Relaxed crystal structures

HfV7S14 (P-3), relaxed in r2SCAN:
{"group": "P-3", "cell": {"a": 8.911, "c": 5.937}, "sites": [["Hf", "1b", 0, 0, 0.5], ["V", "1a", 0, 0, 0], ["V", "6g", 0.4576, 0.308, 0.0014], ["S", "6g", 0.1956, 0.244, 0.2324], ["S", "6g", 0.4715, 0.0972, 0.236], ["S", "2d", "1/3", "2/3", 0.2539]]}

V13WS26 (P-3), relaxed in r2SCAN:
{"group": "P-3", "cell": {"a": 12.016, "c": 5.787}, "sites": [["W", "1b", 0, 0, 0.5], ["V", "1a", 0, 0, 0], ["V", "6g", 0.086, 0.3317, 0.0085], ["V", "6g", 0.1416, 0.6132, -0.0064], ["S", "6g", 0.1288, 0.1807, 0.2424], ["S", "6g", 0.2069, 0.4915, 0.2476], ["S", "6g", 0.3573, 0.1026, 0.2369], ["S", "6g", 0.4386, 0.4104, 0.2537], ["S", "2d", "2/3", "1/3", 0.2153]]}

Ta6V13WS38 (P-3), relaxed in r2SCAN:
{"group": "P-3", "cell": {"a": 14.723, "c": 5.941}, "sites": [["W", "1b", 0, 0, 0.5], ["V", "1a", 0, 0, 0], ["V", "6g", 0.1006, 0.2525, 0.0007], ["Ta", "6g", 0.3617, 0.4124, 0.0196], ["V", "6g", 0.2209, 0.5397, -0.0062], ["S", "6g", 0.1218, 0.1391, 0.2557], ["S", "6g", 0.223, 0.4027, 0.2345], ["S", "6g", 0.4909, 0.5636, 0.2354], ["S", "6g", 0.5438, 0.1934, 0.2418], ["S", "6g", 0.2764, 0.0349, 0.2381], ["S", "6g", 0.3872, 0.2929, 0.2346], ["S", "2d", "1/3", "2/3", 0.2484]]}

Ta6V13WS38 (P-3), relaxed in r2SCAN:
{"group": "P-3", "cell": {"a": 14.829, "c": 5.871}, "sites": [["W", "1b", 0, 0, 0.5], ["V", "1a", 0, 0, 0], ["Ta", "6g", 0.1145, 0.2862, 0.0016], ["V", "6g", 0.3799, 0.4347, -0.0007], ["V", "6g", 0.2165, 0.5446, -0.0014], ["S", "6g", 0.1231, 0.1408, 0.2472], ["S", "6g", 0.2326, 0.4124, 0.2431], ["S", "6g", 0.4903, 0.5617, 0.2423], ["S", "6g", 0.5436, 0.1958, 0.2427], ["S", "6g", 0.2829, 0.0358, 0.2356], ["S", "6g", 0.3947, 0.305, 0.241], ["S", "2d", "1/3", "2/3", 0.2543]]}

Ta7V12WS38 (P3), relaxed in r2SCAN:
{"group": "P3", "cell": {"a": 14.817, "c": 5.94}, "sites": [["Ta", "1a", 0, 0, 0], ["Ta", "3d", 0.0529, 0.4238, 0.0195], ["Ta", "3d", 0.4095, 0.3534, 0.9841], ["V", "3d", 0.1133, 0.8504, 0.0007], ["V", "3d", 0.2214, 0.681, 0.0014], ["V", "3d", 0.2623, 0.0951, 0.0008], ["V", "3d", 0.5407, 0.2196, 0.0093], ["W", "1a", 0, 0, 0.5069], ["S", "1b", "1/3", "2/3", 0.2557], ["S", "1c", "2/3", "1/3", 0.756], ["S", "3d", 0.018, 0.1416, 0.2592], ["S", "3d", 0.036, 0.2825, 0.7589], ["S", "3d", 0.0721, 0.5663, 0.241], ["S", "3d", 0.095, 0.7063, 0.7728], ["S", "3d", 0.1405, 0.1224, 0.7523], ["S", "3d", 0.1783, 0.4058, 0.2386], ["S", "3d", 0.1946, 0.5456, 0.7609], ["S", "3d", 0.2748, 0.2389, 0.2306], ["S", "3d", 0.3898, 0.0918, 0.2369], ["S", "3d", 0.4038, 0.2208, 0.7609], ["S", "3d", 0.5119, 0.0721, 0.7672], ["S", "3d", 0.5418, 0.3486, 0.2434]]}

TiTa6V12WS38 (P3), relaxed in r2SCAN:
{"group": "P3", "cell": {"a": 14.789, "c": 5.91}, "sites": [["Ti", "1a", 0, 0, 0.0016], ["Ta", "3d", 0.0506, 0.423, 0.0184], ["Ta", "3d", 0.4074, 0.3527, 0.9858], ["V", "3d", 0.1134, 0.8512, 0.0028], ["V", "3d", 0.2224, 0.6826, 0.0015], ["V", "3d", 0.2597, 0.095, 0.0016], ["V", "3d", 0.5403, 0.2194, 0.0089], ["W", "1a", 0, 0, 0.5055], ["S", "1b", "1/3", "2/3", 0.2574], ["S", "1c", "2/3", "1/3", 0.7543], ["S", "3d", 0.0175, 0.1411, 0.2582], ["S", "3d", 0.0357, 0.281, 0.7588], ["S", "3d", 0.0725, 0.5662, 0.2426], ["S", "3d", 0.0955, 0.7069, 0.7709], ["S", "3d", 0.1387, 0.1214, 0.7564], ["S", "3d", 0.1783, 0.4054, 0.2375], ["S", "3d", 0.1943, 0.546, 0.7596], ["S", "3d", 0.2741, 0.2391, 0.2353], ["S", "3d", 0.3894, 0.0922, 0.2384], ["S", "3d", 0.4032, 0.2213, 0.7603], ["S", "3d", 0.5116, 0.0722, 0.7651], ["S", "3d", 0.5418, 0.3489, 0.2439]]}

TiTa6V12WS38 (P-3), relaxed in r2SCAN:
{"group": "P-3", "cell": {"a": 14.707, "c": 6.012}, "sites": [["Ti", "1a", 0, 0, 0], ["Ta", "6g", 0.0524, 0.4138, 0.4799], ["V", "6g", 0.0995, 0.8494, 0.5], ["V", "6g", 0.2206, 0.6811, 0.5061], ["W", "1b", 0, 0, 0.5], ["S", "2d", "1/3", "2/3", 0.2545], ["S", "6g", 0.0177, 0.1405, 0.2433], ["S", "6g", 0.0351, 0.2766, 0.7357], ["S", "6g", 0.0724, 0.5633, 0.2666], ["S", "6g", 0.094, 0.7076, 0.73], ["S", "6g", 0.1799, 0.4019, 0.2675], ["S", "6g", 0.1932, 0.5436, 0.74]]}

TiTa6V12WS38 (P1), relaxed in r2SCAN:
{"group": "P1", "cell": {"a": 14.729, "b": 14.72, "c": 6.006, "alpha": 90.06, "beta": 89.94, "gamma": 120.02}, "sites": [["V", "1a", 0, 0, 0], ["W", "1a", 0.0042, 0.0211, 0.5017], ["Ti", "1a", 0.2177, 0.6815, 0.5001], ["Ta", "1a", 0.0501, 0.4097, 0.4826], ["Ta", "1a", 0.591, 0.6367, 0.4846], ["Ta", "1a", 0.3698, 0.9555, 0.4769], ["Ta", "1a", 0.9498, 0.5874, 0.519], ["Ta", "1a", 0.4065, 0.3624, 0.522], ["Ta", "1a", 0.6445, 0.0535, 0.5222], ["V", "1a", 0.1027, 0.8454, 0.4979], ["V", "1a", 0.1426, 0.2408, 0.4995], ["V", "1a", 0.7487, 0.9005, 0.4989], ["V", "1a", 0.9051, 0.1471, 0.5003], ["V", "1a", 0.8442, 0.7438, 0.5032], ["V", "1a", 0.2503, 0.0992, 0.5006], ["V", "1a", 0.324, 0.5378, 0.5039], ["V", "1a", 0.4617, 0.7774, 0.504], ["V", "1a", 0.7807, 0.32, 0.4955], ["V", "1a", 0.6847, 0.4609, 0.4955], ["V", "1a", 0.5398, 0.2236, 0.4871], ["S", "1a", 0.3328, 0.6645, 0.2516], ["S", "1a", 0.6667, 0.333, 0.7453], ["S", "1a", 0.018, 0.1461, 0.2286], ["S", "1a", 0.8653, 0.8827, 0.2555], ["S", "1a", 0.1188, 0.984, 0.2533], ["S", "1a", 0.9843, 0.8692, 0.7369], ["S", "1a", 0.1424, 0.1246, 0.7632], ["S", "1a", 0.8762, 0.0176, 0.7615], ["S", "1a", 0.0343, 0.2748, 0.7384], ["S", "1a", 0.7227, 0.7577, 0.7397], ["S", "1a", 0.2427, 0.9652, 0.7323], ["S", "1a", 0.9641, 0.7221, 0.2647], ["S", "1a", 0.2741, 0.2414, 0.2652], ["S", "1a", 0.7596, 0.0353, 0.2628], ["S", "1a", 0.0687, 0.5604, 0.2639], ["S", "1a", 0.4366, 0.5075, 0.2642], ["S", "1a", 0.4926, 0.9263, 0.2676], ["S", "1a", 0.9272, 0.4355, 0.7337], ["S", "1a", 0.5619, 0.4895, 0.7316], ["S", "1a", 0.5098, 0.074, 0.7311], ["S", "1a", 0.0902, 0.7058, 0.7405], ["S", "1a", 0.289, 0.3833, 0.7398], ["S", "1a", 0.612, 0.9057, 0.7325], ["S", "1a", 0.9061, 0.2914, 0.2695], ["S", "1a", 0.7064, 0.6118, 0.2617], ["S", "1a", 0.3865, 0.095, 0.2609], ["S", "1a", 0.1791, 0.3999, 0.2731], ["S", "1a", 0.5975, 0.7752, 0.2714], ["S", "1a", 0.2253, 0.8238, 0.2649], ["S", "1a", 0.8196, 0.5962, 0.7336], ["S", "1a", 0.4036, 0.2228, 0.7251], ["S", "1a", 0.7796, 0.1793, 0.7366], ["S", "1a", 0.1933, 0.5425, 0.7351], ["S", "1a", 0.4555, 0.6485, 0.7405], ["S", "1a", 0.3505, 0.8069, 0.7353], ["S", "1a", 0.8049, 0.4538, 0.2584], ["S", "1a", 0.5432, 0.3497, 0.2626], ["S", "1a", 0.6501, 0.1918, 0.2633]]}
